Relaxed surfaces of Ti5Si4 (P41212)

Miller indices refer to the conventional cell with roughly a = 6.7 Å, c = 12.2 Å. A slab's termination, or an adsorbate's site, needn't be the most stable one. Unless it was free, the lattice is the bulk crystal's, which may come from another functional.

A (110) slab (40 Si and 50 Ti atoms), relaxed in r2SCAN:
90
Lattice="9.4532 0 0 0 12.1566 0 0 0 25.6418" pbc="T T F"
Si 8.871 1.886 7.244
Si 3.548 2.25 7.243
Si 5.905 9.907 7.243
Si 0.583 10.271 7.244
Ti 4.727 0 7.398
Ti 6.257 2.442 7.64
Ti 3.197 9.715 7.64
Ti 1.607 0.553 7.707
Ti 7.846 11.603 7.707
Si 8.25 3.829 8.571
Si 4.308 4.067 8.6
Si 5.145 8.09 8.6
Si 1.203 8.328 8.571
Ti 0 6.078 8.839
Ti 1.565 3.289 8.923
Ti 7.888 8.867 8.923
Ti 6.35 5.621 9.071
Ti 3.103 6.535 9.071
Si 6.296 0.687 9.38
Si 3.157 11.47 9.38
Ti 3.989 1.668 9.743
Ti 5.464 10.488 9.743
Ti 8.714 1.506 9.781
Ti 0.739 10.651 9.781
Si 1.622 0.938 10.266
Si 7.831 11.218 10.266
Ti 6.323 3.05 10.431
Ti 3.13 9.107 10.431
Si 1.614 5.158 10.719
Si 7.839 6.999 10.719
Ti 8.703 4.537 11.048
Ti 0.75 7.619 11.048
Ti 4.021 4.509 11.131
Ti 5.432 7.648 11.131
Si 6.351 5.302 11.669
Si 3.102 6.855 11.669
Ti 0 0 12.119
Ti 6.357 0.382 12.13
Si 4.4 2.097 12.128
Si 8.212 2.258 12.101
Ti 1.585 2.679 12.119
Ti 7.869 9.477 12.119
Si 1.241 9.899 12.101
Si 5.053 10.06 12.128
Ti 3.096 11.774 12.13
Ti 6.311 3.399 13.523
Si 3.486 3.821 13.541
Si 9.127 3.981 13.514
Ti 1.63 5.696 13.512
Ti 4.727 6.078 13.523
Ti 7.823 6.461 13.512
Si 0.326 8.175 13.514
Si 5.967 8.336 13.541
Ti 3.142 8.758 13.523
Si 1.625 0.777 13.972
Si 7.828 11.38 13.972
Ti 8.747 1.57 14.511
Ti 0.706 10.587 14.511
Ti 3.976 1.541 14.594
Ti 5.477 10.616 14.594
Si 6.34 0.921 14.922
Si 3.113 11.236 14.922
Ti 1.597 3.029 15.21
Ti 7.856 9.128 15.21
Si 6.349 5.14 15.376
Si 3.105 7.016 15.376
Ti 8.716 4.41 15.899
Ti 3.987 4.572 15.861
Ti 5.466 7.584 15.861
Ti 0.737 7.746 15.899
Si 1.57 5.392 16.262
Si 7.883 6.765 16.262
Ti 1.624 0.457 16.571
Ti 7.829 11.699 16.571
Ti 6.291 2.789 16.719
Ti 3.162 9.368 16.719
Ti 4.727 0 16.803
Si 9.035 2.012 17.042
Si 0.418 10.145 17.042
Si 3.523 2.25 17.071
Si 5.93 9.907 17.071
Ti 6.334 5.525 17.935
Ti 3.119 6.632 17.935
Ti 1.53 3.636 18.002
Ti 7.923 8.52 18.002
Ti 0 6.078 18.244
Si 8.275 3.829 18.399
Si 4.144 4.193 18.398
Si 5.309 7.964 18.398
Si 1.179 8.328 18.399

A (110) slab with Si4Ti3 beyond the crystal's formula (48 Si and 58 Ti atoms), relaxed in r2SCAN:
106
Lattice="9.4532 0 0 0 12.1566 0 0 0 28.2874" pbc="T T F"
Si 6.427 4.949 7.509
Si 3.026 7.207 7.509
Ti 8.854 4.456 7.814
Ti 4.024 4.764 7.753
Ti 5.429 7.393 7.753
Ti 0.6 7.7 7.814
Si 1.666 5.4 8.261
Si 7.787 6.757 8.261
Si 8.935 1.964 8.541
Si 3.605 2.286 8.466
Si 5.848 9.87 8.466
Si 0.518 10.192 8.541
Ti 4.727 0 8.701
Ti 6.314 2.632 8.885
Ti 3.139 9.524 8.885
Ti 1.636 0.512 8.98
Ti 7.817 11.644 8.98
Ti 1.579 3.385 10.042
Ti 7.874 8.771 10.042
Si 8.271 3.769 10.14
Si 4.372 3.976 10.108
Ti 0 6.078 10.137
Si 5.081 8.18 10.108
Si 1.182 8.388 10.14
Ti 6.357 5.66 10.209
Ti 3.097 6.497 10.209
Si 6.324 0.733 10.621
Si 3.129 11.423 10.621
Ti 4.019 1.614 11.007
Ti 5.434 10.543 11.007
Ti 8.717 1.458 11.087
Ti 0.736 10.699 11.087
Si 1.643 0.959 11.543
Si 7.81 11.197 11.543
Ti 6.331 3.037 11.781
Ti 3.123 9.12 11.781
Si 1.642 5.122 12.051
Si 7.811 7.034 12.051
Ti 4.035 4.518 12.494
Ti 8.727 4.601 12.461
Ti 0.726 7.556 12.461
Ti 5.418 7.638 12.494
Si 6.362 5.313 12.973
Si 3.091 6.844 12.973
Ti 0 0 13.421
Ti 6.363 0.385 13.412
Si 4.407 2.093 13.413
Si 8.243 2.27 13.416
Si 1.21 9.887 13.416
Si 5.046 10.063 13.413
Ti 3.09 11.771 13.412
Ti 1.606 2.658 13.464
Ti 7.848 9.499 13.464
Ti 6.332 3.421 14.823
Ti 3.121 8.736 14.823
Si 3.516 3.809 14.871
Si 9.134 3.985 14.874
Ti 1.636 5.693 14.875
Ti 4.727 6.078 14.867
Ti 7.817 6.464 14.875
Si 0.319 8.172 14.874
Si 5.937 8.348 14.871
Si 1.636 0.766 15.314
Si 7.817 11.391 15.314
Ti 4.001 1.477 15.827
Ti 8.761 1.56 15.793
Ti 0.692 10.596 15.793
Ti 5.453 10.679 15.827
Si 6.368 0.956 16.236
Si 3.085 11.201 16.236
Ti 1.604 3.042 16.506
Ti 7.849 9.115 16.506
Si 6.369 5.119 16.744
Si 3.084 7.037 16.744
Ti 3.991 4.62 17.2
Ti 5.463 7.536 17.2
Ti 8.745 4.465 17.281
Ti 0.708 7.692 17.281
Si 1.597 5.345 17.666
Si 7.856 6.812 17.666
Ti 1.63 0.418 18.079
Si 3.545 2.309 18.147
Si 5.909 9.847 18.147
Ti 7.823 11.738 18.079
Ti 4.727 0 18.15
Si 9.099 2.102 18.179
Ti 6.306 2.693 18.246
Ti 3.148 9.463 18.246
Si 0.354 10.054 18.179
Ti 6.362 5.566 19.307
Ti 3.091 6.591 19.307
Ti 1.588 3.446 19.402
Ti 7.866 8.711 19.402
Ti 0 6.078 19.586
Si 4.208 4.114 19.746
Si 5.245 8.043 19.746
Si 8.332 3.792 19.821
Si 1.121 8.365 19.821
Si 6.393 0.679 20.027
Si 3.06 11.478 20.027
Ti 8.751 1.315 20.534
Ti 4.127 1.622 20.474
Ti 5.326 10.535 20.474
Ti 0.702 10.842 20.534
Si 1.7 1.129 20.778
Si 7.753 11.028 20.778

A (110) slab with Si4 beyond the crystal's formula (52 Si and 60 Ti atoms), relaxed in r2SCAN:
112
Lattice="9.4532 0 0 0 12.1566 0 0 0 30.3157" pbc="T T F"
Si 1.611 0.857 8.124
Si 7.842 11.3 8.124
Si 8.319 3.829 8.658
Si 4.242 4.082 8.67
Si 5.211 8.075 8.67
Si 1.134 8.327 8.658
Ti 0 6.078 8.847
Ti 1.614 3.332 9.041
Ti 7.839 8.824 9.041
Ti 6.328 5.646 9.092
Ti 3.125 6.51 9.092
Si 6.36 0.722 9.227
Si 3.094 11.435 9.227
Ti 3.972 1.646 9.541
Ti 5.481 10.511 9.541
Ti 8.79 1.441 9.621
Ti 0.663 10.715 9.621
Ti 6.345 3.037 10.299
Ti 3.108 9.12 10.299
Si 1.673 0.943 10.437
Si 7.78 11.214 10.437
Si 1.634 5.167 10.789
Si 7.819 6.99 10.789
Ti 8.727 4.583 11.106
Ti 0.727 7.574 11.106
Ti 4.06 4.554 11.157
Ti 5.393 7.602 11.157
Si 6.371 5.268 11.688
Si 3.083 6.888 11.688
Si 4.427 2.11 12
Si 8.234 2.264 12.006
Si 1.22 9.892 12.006
Si 5.026 10.046 12
Ti 0 0 12.108
Ti 6.357 0.402 12.122
Ti 1.598 2.729 12.149
Ti 7.855 9.428 12.149
Ti 3.096 11.755 12.122
Ti 6.334 3.393 13.523
Si 3.538 3.816 13.534
Si 9.116 3.994 13.521
Si 0.338 8.163 13.521
Si 5.916 8.341 13.534
Ti 3.12 8.764 13.523
Ti 1.64 5.694 13.567
Ti 4.727 6.078 13.554
Ti 7.813 6.462 13.567
Si 1.631 0.772 13.983
Si 7.822 11.385 13.983
Ti 4.006 1.482 14.437
Ti 8.752 1.57 14.409
Ti 0.701 10.586 14.409
Ti 5.447 10.675 14.437
Si 6.367 0.944 14.863
Si 3.086 11.213 14.863
Ti 1.615 3.039 15.158
Ti 7.838 9.117 15.158
Si 6.367 5.135 15.453
Si 3.086 7.022 15.453
Ti 8.752 4.508 15.907
Ti 4.006 4.596 15.879
Ti 0.701 7.648 15.907
Ti 5.447 7.56 15.879
Si 1.631 5.306 16.333
Si 7.822 6.85 16.333
Ti 1.64 0.384 16.748
Ti 7.813 11.772 16.748
Ti 4.727 0 16.761
Si 9.116 2.085 16.795
Si 3.538 2.262 16.782
Ti 6.334 2.686 16.793
Ti 3.12 9.471 16.793
Si 5.916 9.894 16.782
Si 0.338 10.072 16.795
Ti 1.598 3.349 18.167
Ti 6.357 5.677 18.193
Ti 0 6.078 18.207
Ti 3.096 6.48 18.193
Ti 7.855 8.807 18.167
Si 8.234 3.814 18.31
Si 4.427 3.968 18.316
Si 5.026 8.189 18.316
Si 1.22 8.342 18.31
Si 6.371 0.81 18.627
Si 3.083 11.347 18.627
Ti 4.06 1.524 19.158
Ti 8.727 1.495 19.21
Ti 5.393 10.632 19.158
Ti 0.727 10.661 19.21
Si 1.634 0.912 19.527
Si 7.819 11.245 19.527
Si 1.673 5.136 19.879
Si 7.78 7.021 19.879
Ti 6.345 3.042 20.016
Ti 3.108 9.115 20.016
Ti 8.79 4.637 20.695
Ti 0.663 7.52 20.695
Ti 3.972 4.432 20.775
Ti 5.481 7.724 20.775
Si 6.36 5.357 21.088
Si 3.094 6.8 21.088
Ti 6.328 0.432 21.223
Ti 3.125 11.725 21.223
Ti 1.614 2.746 21.274
Ti 7.839 9.411 21.274
Ti 0 0 21.469
Si 4.242 1.996 21.646
Si 5.211 10.16 21.646
Si 8.319 2.249 21.657
Si 1.134 9.907 21.657
Si 1.611 5.221 22.191
Si 7.842 6.935 22.191

A (110) slab with Si2 beyond the crystal's formula (50 Si and 60 Ti atoms), relaxed in r2SCAN:
110
Lattice="9.4532 0 0 0 12.1566 0 0 0 30.3157" pbc="T T F"
Si 1.586 0.862 8.149
Si 1.128 8.373 8.643
Si 8.335 3.872 8.664
Si 4.256 4.119 8.681
Si 5.241 8.119 8.664
Ti 0 6.123 8.867
Ti 1.627 3.369 9.074
Ti 6.338 5.698 9.1
Ti 3.135 6.541 9.095
Ti 7.855 8.695 9.11
Si 3.112 11.472 9.242
Si 6.332 0.751 9.347
Ti 3.985 1.671 9.55
Ti 5.443 10.538 9.601
Ti 8.817 1.519 9.65
Ti 0.751 10.717 9.666
Si 7.811 11.226 10.107
Ti 6.36 3.077 10.301
Ti 3.11 9.149 10.316
Si 1.691 0.967 10.462
Si 1.639 5.207 10.797
Si 7.84 6.972 10.857
Ti 8.738 4.584 11.119
Ti 0.737 7.609 11.098
Ti 4.064 4.583 11.162
Ti 5.407 7.62 11.155
Si 6.371 5.287 11.705
Si 3.091 6.917 11.697
Si 4.444 2.138 12.011
Si 8.23 2.277 12.017
Si 1.225 9.916 12.024
Si 5.041 10.065 12.013
Ti 9.418 0.003 12.064
Ti 6.38 0.386 12.083
Ti 7.835 9.513 12.087
Ti 3.115 11.769 12.125
Ti 1.599 2.766 12.155
Ti 6.341 3.418 13.527
Si 3.539 3.841 13.535
Si 9.121 4.016 13.53
Si 0.318 8.203 13.508
Si 5.935 8.369 13.528
Ti 3.123 8.785 13.534
Ti 1.645 5.72 13.569
Ti 4.73 6.106 13.561
Ti 7.818 6.485 13.58
Si 1.621 0.795 13.955
Si 7.818 11.408 13.967
Ti 3.999 1.504 14.442
Ti 8.755 1.595 14.42
Ti 0.696 10.619 14.411
Ti 5.444 10.699 14.442
Si 6.366 0.97 14.849
Si 3.081 11.24 14.855
Ti 1.613 3.063 15.158
Ti 7.84 9.141 15.158
Si 6.372 5.161 15.46
Si 3.087 7.048 15.467
Ti 8.757 4.54 15.904
Ti 4.009 4.621 15.873
Ti 5.454 7.583 15.874
Ti 0.698 7.673 15.896
Si 1.635 5.33 16.349
Si 7.832 6.874 16.361
Ti 1.635 0.406 16.735
Ti 7.808 11.798 16.747
Ti 4.723 0.027 16.754
Si 9.135 2.125 16.808
Si 3.518 2.291 16.788
Ti 6.33 2.706 16.782
Ti 3.112 9.496 16.788
Si 5.914 9.92 16.78
Si 0.332 10.095 16.786
Ti 1.618 3.435 18.229
Ti 6.338 5.691 18.191
Ti 3.073 6.464 18.233
Ti 7.854 8.844 18.16
Si 8.228 3.837 18.292
Si 4.412 3.987 18.303
Ti 0.035 6.081 18.252
Si 5.009 8.217 18.304
Si 1.224 8.355 18.298
Si 6.362 0.839 18.618
Si 3.082 11.365 18.611
Ti 4.047 1.542 19.16
Ti 8.716 1.53 19.217
Ti 0.715 10.663 19.196
Ti 5.389 10.661 19.153
Si 1.614 0.893 19.459
Si 7.814 11.285 19.519
Si 7.762 7.046 19.854
Ti 6.343 3.071 20
Ti 3.093 9.155 20.015
Si 1.642 5.147 20.209
Ti 8.703 4.638 20.649
Ti 4.01 4.459 20.715
Ti 0.636 7.597 20.665
Ti 5.468 7.75 20.766
Si 3.121 6.829 20.969
Si 6.341 5.394 21.074
Ti 6.318 0.463 21.221
Ti 1.598 2.616 21.206
Ti 7.826 9.447 21.242
Ti 3.115 11.776 21.216
Ti 0 0.045 21.449
Si 5.198 10.197 21.635
Si 4.212 2.041 21.652
Si 8.326 2.295 21.673
Si 1.118 9.95 21.652
Si 7.867 6.941 22.167

A (110) slab with Si10Ti beyond the crystal's formula (54 Si and 56 Ti atoms), relaxed in r2SCAN:
110
Lattice="9.4532 0 0 0 12.1566 0 0 0 28.8797" pbc="T T F"
Si 2.933 7.058 7.574
Si 6.323 4.878 7.717
Si 1.503 3.011 7.813
Si 8.007 9.277 7.782
Ti 3.916 4.644 8.012
Ti 8.725 4.621 8.098
Ti 0.554 7.668 8.087
Si 5.091 6.911 8.41
Si 7.601 6.909 8.541
Si 3.577 2.205 8.744
Si 1.6 5.36 8.656
Si 5.9 9.93 8.741
Si 8.932 2.024 8.791
Si 0.525 10.213 8.832
Ti 4.746 12.151 8.983
Ti 3.186 9.431 9.104
Ti 1.607 0.528 9.247
Ti 6.287 2.636 9.16
Ti 7.831 11.694 9.248
Si 8.264 3.806 10.436
Si 4.337 3.97 10.416
Ti 9.38 6.125 10.448
Si 5.09 8.186 10.448
Si 1.18 8.379 10.425
Ti 1.579 3.389 10.509
Ti 6.343 5.662 10.538
Ti 3.098 6.47 10.477
Ti 7.945 8.836 10.519
Si 3.13 11.402 10.848
Si 6.329 0.75 10.906
Ti 4.01 1.596 11.308
Ti 5.46 10.533 11.274
Ti 8.727 1.494 11.371
Ti 0.738 10.696 11.389
Si 1.643 0.95 11.833
Si 7.824 11.235 11.838
Ti 6.323 3.048 12.072
Ti 3.128 9.125 12.059
Si 1.621 5.164 12.385
Si 7.811 7.035 12.403
Ti 4.015 4.528 12.797
Ti 8.712 4.614 12.771
Ti 0.73 7.581 12.757
Ti 5.42 7.642 12.809
Si 6.346 5.313 13.278
Si 3.088 6.864 13.276
Ti 0.008 0.015 13.714
Ti 6.369 0.403 13.704
Si 4.404 2.103 13.708
Si 8.24 2.285 13.704
Ti 1.595 2.677 13.742
Ti 7.852 9.507 13.743
Si 1.222 9.902 13.71
Si 5.057 10.079 13.696
Ti 3.093 11.778 13.695
Ti 6.327 3.428 15.137
Ti 3.131 8.755 15.138
Si 3.505 3.823 15.17
Si 9.123 4.001 15.183
Ti 1.634 5.7 15.184
Ti 4.719 6.094 15.166
Ti 7.811 6.481 15.175
Si 0.323 8.181 15.172
Si 5.94 8.363 15.176
Si 1.639 0.786 15.604
Si 7.834 11.391 15.602
Ti 3.997 1.503 16.123
Ti 8.76 1.564 16.07
Ti 0.711 10.606 16.083
Ti 5.467 10.692 16.108
Si 6.369 0.957 16.477
Si 3.106 11.242 16.495
Ti 1.599 3.047 16.82
Ti 7.856 9.127 16.808
Si 6.356 5.156 17.042
Si 3.083 7.028 17.046
Ti 3.989 4.618 17.491
Ti 5.452 7.572 17.508
Ti 8.719 4.455 17.606
Ti 0.717 7.674 17.571
Si 1.596 5.323 18.032
Si 7.851 6.828 17.974
Ti 7.837 11.74 18.342
Ti 4.8 0.047 18.432
Ti 1.629 0.392 18.403
Si 9.09 2.108 18.432
Ti 6.235 2.758 18.361
Ti 3.148 9.467 18.37
Si 5.916 9.885 18.443
Si 3.547 2.3 18.455
Si 0.39 10.048 18.463
Ti 6.349 5.616 19.631
Ti 3.119 6.606 19.633
Ti 7.893 8.714 19.719
Ti 1.54 3.352 19.776
Ti 9.434 6.073 19.897
Si 4.202 4.135 20.048
Si 8.28 3.852 20.139
Si 5.247 8.102 20.089
Si 1.149 8.284 20.136
Si 3.127 11.438 20.224
Si 6.578 0.831 20.339
Si 9.089 0.833 20.47
Ti 4.172 1.59 20.792
Ti 5.454 10.7 20.782
Ti 0.811 10.723 20.868
Si 6.173 3.198 21.098
Si 3.224 9.089 21.067
Si 7.857 10.956 21.163
Si 1.793 0.979 21.306

A (110) slab with Si2Ti5 beyond the crystal's formula (78 Si and 100 Ti atoms), relaxed in r2SCAN:
178
Lattice="12.1566 0 0 0 18.9063 0 0 0 25.6418" pbc="T T F"
Si 10.24 8.888 7.212
Si 9.841 13.075 7.208
Si 2.262 15.389 7.244
Si 1.885 0.592 7.258
Si 9.912 3.557 7.272
Si 2.289 5.92 7.261
Si 10.271 18.348 7.255
Ti 0.009 4.74 7.427
Ti 12.15 14.198 7.382
Ti 9.705 15.744 7.641
Ti 11.604 1.619 7.728
Ti 2.435 3.193 7.659
Ti 9.745 6.267 7.662
Ti 0.489 7.723 7.723
Ti 11.405 11.155 7.717
Ti 2.511 12.766 7.664
Ti 0.545 17.319 7.714
Si 3.827 1.206 8.59
Si 8.087 4.308 8.624
Si 4.067 5.112 8.639
Si 8.312 8.236 8.57
Si 3.804 10.649 8.557
Si 8.068 13.805 8.606
Si 4.089 14.653 8.598
Si 8.327 17.732 8.583
Ti 6.054 9.441 8.834
Ti 6.079 0.021 8.863
Ti 8.864 1.576 8.947
Ti 8.857 11.031 8.901
Ti 3.291 17.36 8.933
Ti 3.332 7.803 9.006
Ti 5.629 3.096 9.098
Ti 6.517 6.342 9.091
Ti 5.606 12.566 9.059
Ti 6.527 15.838 9.073
Si 0.678 12.601 9.314
Si 0.683 3.157 9.402
Si 11.463 6.275 9.429
Si 11.466 15.759 9.374
Ti 1.492 10.2 9.643
Ti 10.667 8.709 9.744
Ti 10.483 13.45 9.713
Ti 1.657 14.908 9.727
Ti 1.504 0.741 9.794
Ti 10.478 3.981 9.776
Ti 1.669 5.457 9.761
Ti 10.652 18.172 9.789
Si 0.959 7.841 10.235
Si 11.215 1.622 10.291
Si 11.212 11.079 10.252
Si 0.939 17.283 10.271
Ti 9.102 6.322 10.438
Ti 3.045 12.586 10.4
Ti 9.104 15.79 10.428
Ti 3.051 3.123 10.457
Si 7.007 11.075 10.704
Si 5.154 17.305 10.737
Si 7.001 1.622 10.754
Si 5.176 7.84 10.757
Ti 7.619 8.71 11.045
Ti 4.561 10.21 11.032
Ti 4.539 0.758 11.074
Ti 7.642 13.485 11.123
Ti 4.509 14.895 11.132
Ti 7.618 18.166 11.064
Ti 7.653 4.02 11.169
Ti 4.514 5.43 11.158
Si 5.304 3.105 11.7
Si 6.864 6.352 11.686
Si 5.298 12.561 11.651
Si 6.855 15.814 11.668
Si 2.253 10.667 12.032
Si 2.256 1.237 12.118
Si 2.1 5.045 12.141
Ti 11.781 6.362 12.126
Ti 2.691 7.852 12.105
Si 9.903 8.218 12.079
Ti 0.003 9.449 12.083
Ti 9.474 11.038 12.102
Ti 0.387 12.539 12.091
Si 10.057 13.858 12.108
Si 2.097 14.503 12.114
Ti 11.772 15.811 12.123
Ti 2.678 17.322 12.127
Si 9.896 17.67 12.107
Ti 0 18.904 12.132
Ti 9.472 1.603 12.155
Ti 0.381 3.094 12.152
Si 10.057 4.404 12.158
Si 3.978 0.322 13.534
Ti 3.396 3.142 13.54
Ti 8.769 6.328 13.536
Ti 5.703 7.817 13.516
Si 8.179 9.135 13.5
Si 3.978 9.775 13.484
Ti 6.459 11.086 13.49
Ti 3.394 12.577 13.487
Si 8.335 12.942 13.523
Ti 6.078 14.182 13.51
Si 3.818 15.416 13.535
Ti 8.757 15.764 13.515
Ti 5.693 17.275 13.519
Si 8.175 18.583 13.528
Ti 6.465 1.64 13.55
Si 8.332 3.513 13.61
Ti 6.081 4.731 13.559
Si 3.825 5.962 13.563
Si 11.382 11.075 13.942
Si 11.377 1.619 13.991
Si 0.786 7.828 13.956
Si 0.777 17.272 13.973
Ti 1.564 0.695 14.518
Ti 10.593 8.749 14.484
Ti 1.575 10.159 14.473
Ti 10.587 18.191 14.51
Ti 10.639 3.97 14.61
Ti 1.541 5.47 14.596
Ti 10.617 13.422 14.568
Ti 1.539 14.92 14.578
Si 0.929 3.105 14.938
Si 11.254 6.339 14.885
Si 0.923 12.558 14.887
Si 11.233 15.781 14.905
Ti 9.123 1.593 15.242
Ti 3.024 7.858 15.204
Ti 9.129 11.057 15.185
Ti 3.026 17.296 15.214
Si 5.134 3.101 15.39
Si 7.038 6.339 15.407
Si 5.137 12.558 15.351
Si 7.017 15.803 15.371
Ti 7.582 13.439 15.847
Ti 4.404 0.73 15.929
Ti 4.589 5.47 15.898
Ti 7.748 8.723 15.881
Ti 4.4 10.198 15.866
Ti 4.574 14.914 15.853
Ti 7.735 18.178 15.915
Ti 7.57 3.98 15.999
Si 5.385 7.905 16.213
Si 6.762 11.023 16.24
Si 6.756 1.579 16.328
Si 5.388 17.327 16.268
Ti 11.708 11.083 16.544
Ti 11.684 1.614 16.583
Ti 9.411 6.377 16.636
Ti 0.439 7.838 16.551
Ti 0.449 17.248 16.569
Ti 2.779 3.149 16.741
Ti 2.785 12.604 16.695
Ti 9.369 15.726 16.709
Ti 12.132 4.739 16.808
Ti 0.001 14.159 16.779
Si 1.99 0.375 17.035
Si 10.145 9.068 17.003
Si 2.008 9.872 17.018
Si 10.167 18.433 17.043
Si 9.882 3.53 17.085
Si 2.234 5.944 17.072
Si 9.906 12.974 17.052
Si 2.249 15.354 17.058
Ti 5.326 3.024 17.924
Ti 6.568 6.457 17.919
Ti 5.526 12.561 17.914
Ti 6.623 15.767 17.928
Ti 8.589 1.414 17.978
Ti 3.667 7.913 17.98
Ti 8.514 10.986 17.983
Ti 3.626 17.342 18.001
Ti 6.087 9.44 18.215
Ti 6.072 18.888 18.26
Si 3.763 1.105 18.434
Si 4.162 5.292 18.43
Si 8.367 8.26 18.381
Si 3.834 10.623 18.369
Si 7.963 13.588 18.384
Si 4.193 14.738 18.387
Si 8.34 17.697 18.398

A (110) slab with Si4Ti3 beyond the crystal's formula (80 Si and 98 Ti atoms), relaxed in r2SCAN:
178
Lattice="12.1566 0 0 0 18.9063 0 0 0 25.6418" pbc="T T F"
Si 10.003 3.563 7.231
Si 10.224 18.31 7.24
Si 1.954 0.298 7.33
Si 2.311 6.154 7.307
Si 10.242 8.921 7.267
Si 1.864 10.068 7.27
Si 9.884 12.995 7.26
Si 2.232 15.322 7.26
Ti 0.075 4.792 7.418
Ti 12.132 14.166 7.42
Ti 9.763 6.285 7.625
Ti 11.585 1.517 7.7
Ti 0.501 7.901 7.712
Ti 11.589 11.078 7.726
Ti 2.43 12.649 7.66
Ti 9.695 15.691 7.658
Ti 0.492 17.21 7.688
Si 3.805 1.212 8.534
Si 8.134 4.329 8.569
Si 4.086 5.237 8.576
Si 8.329 8.251 8.59
Si 3.823 10.664 8.587
Si 8.07 13.751 8.618
Si 4.059 14.594 8.602
Si 8.307 17.684 8.583
Ti 6.064 18.904 8.815
Ti 8.894 1.571 8.907
Ti 6.071 9.457 8.853
Ti 8.864 11.011 8.948
Ti 3.28 17.326 8.935
Ti 5.665 3.107 9.046
Ti 3.31 7.945 8.982
Ti 6.533 6.363 9.057
Ti 5.614 12.557 9.086
Ti 6.517 15.794 9.072
Si 0.751 3.116 9.282
Si 11.479 6.313 9.396
Si 0.673 12.61 9.405
Si 11.443 15.729 9.407
Ti 10.53 4 9.73
Ti 1.675 5.471 9.719
Ti 1.508 0.724 9.773
Ti 10.641 8.718 9.806
Ti 1.499 10.203 9.801
Ti 10.467 13.433 9.765
Ti 1.652 14.909 9.753
Ti 10.637 18.163 9.779
Si 11.227 1.63 10.251
Si 0.928 7.844 10.286
Si 11.21 11.075 10.285
Si 0.91 17.268 10.267
Ti 3.057 3.128 10.395
Ti 9.114 6.326 10.426
Ti 3.041 12.582 10.449
Ti 9.088 15.77 10.443
Si 6.996 1.613 10.688
Si 5.175 7.844 10.745
Si 6.989 11.067 10.737
Si 5.15 17.294 10.718
Ti 4.518 0.755 11.009
Ti 7.606 18.158 11.045
Ti 7.643 4.022 11.098
Ti 4.497 5.427 11.096
Ti 7.624 8.707 11.068
Ti 4.529 10.204 11.065
Ti 4.491 14.887 11.133
Ti 7.641 13.473 11.153
Si 5.29 3.101 11.643
Si 6.854 6.347 11.659
Si 5.294 12.556 11.684
Si 6.84 15.806 11.674
Si 2.251 1.246 12.081
Ti 9.478 1.582 12.099
Ti 0.379 3.091 12.109
Si 10.059 4.396 12.109
Si 2.086 5.048 12.105
Ti 11.765 6.361 12.136
Ti 2.677 7.879 12.126
Si 9.894 8.218 12.124
Ti 12.151 9.459 12.138
Si 2.251 10.703 12.126
Ti 9.476 11.034 12.133
Ti 0.365 12.545 12.149
Si 2.085 14.496 12.137
Ti 11.76 15.806 12.134
Ti 2.664 17.324 12.108
Si 9.884 17.662 12.1
Ti 12.142 18.904 12.11
Si 10.051 13.846 12.153
Si 3.973 0.334 13.489
Ti 6.443 1.634 13.493
Ti 3.398 3.146 13.509
Si 8.33 3.477 13.515
Ti 6.072 4.721 13.504
Si 3.816 5.961 13.518
Ti 8.755 6.301 13.516
Ti 5.687 7.818 13.506
Si 8.164 9.132 13.536
Si 3.981 9.784 13.533
Ti 6.457 11.089 13.533
Ti 3.4 12.598 13.543
Ti 6.064 14.182 13.532
Si 3.806 15.424 13.542
Ti 8.743 15.762 13.534
Ti 5.682 17.28 13.508
Si 8.163 18.59 13.504
Si 8.329 12.934 13.56
Si 11.373 1.624 13.958
Si 0.776 7.833 13.983
Si 11.368 11.079 13.999
Si 0.762 17.28 13.968
Ti 1.563 0.707 14.489
Ti 10.576 8.753 14.546
Ti 1.564 10.158 14.544
Ti 10.569 18.199 14.509
Ti 10.607 3.976 14.577
Ti 1.545 5.473 14.574
Ti 10.596 13.425 14.633
Ti 1.527 14.928 14.597
Si 0.911 3.113 14.904
Si 11.254 6.335 14.896
Si 11.228 15.792 14.924
Si 0.918 12.567 14.954
Ti 9.12 1.598 15.193
Ti 3.036 7.853 15.215
Ti 9.135 11.051 15.247
Ti 3.009 17.316 15.199
Si 5.132 3.105 15.357
Si 7.006 6.336 15.355
Si 5.148 12.55 15.391
Si 6.989 15.819 15.375
Ti 7.577 3.977 15.841
Ti 4.563 5.462 15.836
Ti 4.389 0.747 15.877
Ti 7.753 8.709 15.923
Ti 4.452 10.18 15.912
Ti 7.586 13.456 15.868
Ti 4.559 14.923 15.863
Ti 7.73 18.177 15.888
Si 6.751 1.569 16.237
Si 5.401 7.867 16.246
Si 5.365 17.357 16.235
Si 6.829 11.064 16.36
Ti 11.692 1.622 16.556
Ti 0.455 7.816 16.584
Ti 11.743 11.072 16.596
Ti 0.439 17.292 16.57
Ti 2.785 3.168 16.694
Ti 9.388 6.235 16.66
Ti 2.815 12.609 16.735
Ti 9.358 15.761 16.707
Ti 12.149 4.722 16.789
Ti 12.142 14.182 16.827
Si 1.991 0.429 17.024
Si 10.137 18.493 17.04
Si 9.902 3.516 17.055
Si 2.251 5.928 17.052
Si 10.164 8.943 17.066
Si 2.055 9.85 17.073
Si 9.883 12.968 17.108
Si 2.229 15.402 17.059
Ti 5.511 3.102 17.916
Ti 6.579 6.279 17.93
Ti 5.507 12.662 17.942
Ti 8.509 1.531 17.982
Ti 3.685 7.895 18.017
Ti 6.57 15.876 17.954
Ti 3.617 17.396 17.984
Ti 6.054 0.014 18.222
Ti 6.153 9.387 18.224
Si 8.39 8.026 18.335
Si 8.032 13.882 18.311
Si 3.806 1.184 18.381
Si 7.943 4.112 18.372
Si 4.163 5.259 18.374
Si 3.924 10.617 18.41
Si 4.146 14.776 18.402
Si 8.31 17.764 18.382
